Relaxed structures: R-3m YOF(0001) on R-3 SbI3(0001)

4 cells of YOF(0001) on 1 of SbI3(0001), with [11-20] along [1-210]; the film is strained by −1.9% and −1.9% in the plane and +2.0% along its normal. The learned potential PET-MAD placed the film on the substrate, for up to three pairs of terminations. DFT then relaxed up to 6 Å on each side of the interface, with the rest of the substrate held and the rest of the film rigid, and the same atoms of each slab alone.

The interface (24 F, 18 I, 24 O, 6 Sb and 24 Y atoms), relaxed in r2SCAN+rVV10:
96
Lattice="7.4315 0 0 -3.7157 6.4359 0 0 0 51.2" pbc="T T F"
I 1.218 2.159 6.587
I -2.451 4.308 6.586
I 1.245 6.409 6.587
Sb 0.004 4.295 8.329
Sb 0.005 0.001 8.368
I -1.205 2.13 10.113
I 2.479 4.321 10.111
I -1.262 6.42 10.117
I 4.919 0.023 13.452
I 1.276 2.164 13.452
I 4.952 4.249 13.452
Sb 3.716 2.145 15.195
Sb 0 4.291 15.255
I -1.237 2.187 16.998
I 2.44 4.271 16.998
I -1.203 6.413 16.998
I 1.192 2.131 20.308
I -2.482 4.359 20.316
I 1.278 6.431 20.309
Sb -0.008 0.019 21.988
Sb 3.709 2.163 22.154
I 2.484 0.106 23.864
I 6.106 2.13 23.866
I 2.537 4.256 23.864
F 0.029 2.189 26.731
F 3.715 2.175 26.719
F -1.861 5.36 26.733
F 1.831 5.411 26.732
Y 1.859 1.106 27.81
Y 5.569 1.102 27.81
Y -0.001 4.32 27.827
Y 3.717 4.316 27.811
O -0.001 0.03 28.396
O 3.71 0.033 28.409
O -1.859 3.242 28.409
O 1.862 3.25 28.41
O 1.855 1.104 30.092
O 5.572 1.099 30.092
O -0.001 4.32 30.097
O 3.717 4.321 30.092
Y -0.001 0.03 30.677
Y 3.713 0.031 30.682
Y -1.859 3.245 30.682
Y 1.859 3.248 30.683
F -0.001 2.175 31.759
F 3.715 2.175 31.759
F -1.859 5.393 31.759
F 1.857 5.393 31.759
F -0.001 0.03 33.122
F 3.715 0.03 33.122
F -1.859 3.248 33.122
F 1.857 3.248 33.122
Y -0.001 2.175 34.202
Y 3.714 2.175 34.202
Y -1.859 5.393 34.202
Y 1.856 5.393 34.202
O 1.856 1.103 34.785
O 5.572 1.103 34.785
O -0.002 4.321 34.785
O 3.714 4.321 34.785
O -0.001 2.175 36.506
O 3.714 2.175 36.506
O -1.859 5.393 36.506
O 1.857 5.393 36.506
Y 1.856 1.103 37.09
Y 5.572 1.103 37.09
Y -0.001 4.321 37.09
Y 3.714 4.321 37.09
F -0.001 0.03 38.169
F 3.715 0.03 38.169
F -1.859 3.248 38.169
F 1.857 3.248 38.169
F 1.857 1.103 39.524
F 5.572 1.103 39.524
F -0.001 4.321 39.524
F 3.715 4.321 39.524
Y -0.002 0.031 40.614
Y 3.714 0.031 40.614
Y -1.859 3.249 40.614
Y 1.856 3.249 40.614
O -0.001 2.176 41.201
O 3.715 2.176 41.201
O -1.859 5.394 41.201
O 1.857 5.394 41.201
O 0 0.03 42.892
O 3.716 0.03 42.892
O -1.858 3.248 42.892
O 1.858 3.248 42.892
Y -0.001 2.175 43.489
Y 3.715 2.175 43.489
Y -1.859 5.393 43.489
Y 1.857 5.393 43.489
F 1.859 1.107 44.59
F 5.574 1.107 44.59
F 0.001 4.324 44.59
F 3.716 4.324 44.59

The strained slab of R-3m YOF(0001) alone (24 F, 24 O and 24 Y atoms), relaxed in r2SCAN+rVV10:
72
Lattice="7.4315 0 0 -3.7157 6.4359 0 0 0 32" pbc="T T F"
F -0.002 2.179 7.07
F 3.713 2.179 7.07
F -1.859 5.397 7.07
F 1.856 5.397 7.07
Y 1.856 1.106 8.17
Y 5.571 1.106 8.171
Y -0.003 4.324 8.171
Y 3.713 4.324 8.171
O -0.002 0.034 8.763
O 3.714 0.034 8.764
O -1.86 3.252 8.763
O 1.856 3.252 8.763
O 1.855 1.106 10.45
O 5.571 1.106 10.451
O -0.003 4.324 10.451
O 3.713 4.324 10.451
Y -0.002 0.034 11.041
Y 3.713 0.034 11.041
Y -1.861 3.252 11.041
Y 1.855 3.252 11.04
F -0.002 2.179 12.119
F 3.713 2.179 12.119
F -1.861 5.397 12.119
F 1.855 5.397 12.119
F -0.002 0.033 13.489
F 3.714 0.033 13.489
F -1.86 3.251 13.489
F 1.856 3.251 13.489
Y -0.003 2.178 14.568
Y 3.713 2.178 14.568
Y -1.86 5.396 14.568
Y 1.855 5.396 14.568
O 1.855 1.106 15.152
O 5.571 1.106 15.152
O -0.003 4.324 15.152
O 3.713 4.324 15.152
O -0.002 2.178 16.873
O 3.713 2.178 16.873
O -1.86 5.396 16.873
O 1.856 5.396 16.873
Y 1.855 1.105 17.456
Y 5.571 1.105 17.456
Y -0.002 4.324 17.456
Y 3.713 4.324 17.456
F -0.002 0.033 18.535
F 3.713 0.033 18.535
F -1.86 3.251 18.535
F 1.856 3.251 18.535
F 1.856 1.105 19.891
F 5.572 1.105 19.891
F -0.002 4.323 19.891
F 3.714 4.323 19.891
Y -0.003 0.034 20.98
Y 3.713 0.034 20.98
Y -1.86 3.252 20.98
Y 1.855 3.252 20.98
O -0.002 2.179 21.568
O 3.714 2.179 21.568
O -1.86 5.397 21.568
O 1.856 5.397 21.568
O -0.001 0.033 23.259
O 3.715 0.033 23.259
O -1.859 3.251 23.259
O 1.857 3.251 23.259
Y -0.002 2.178 23.855
Y 3.714 2.178 23.855
Y -1.86 5.396 23.855
Y 1.856 5.396 23.855
F 1.858 1.109 24.957
F 5.573 1.109 24.957
F 0 4.327 24.957
F 3.715 4.327 24.957
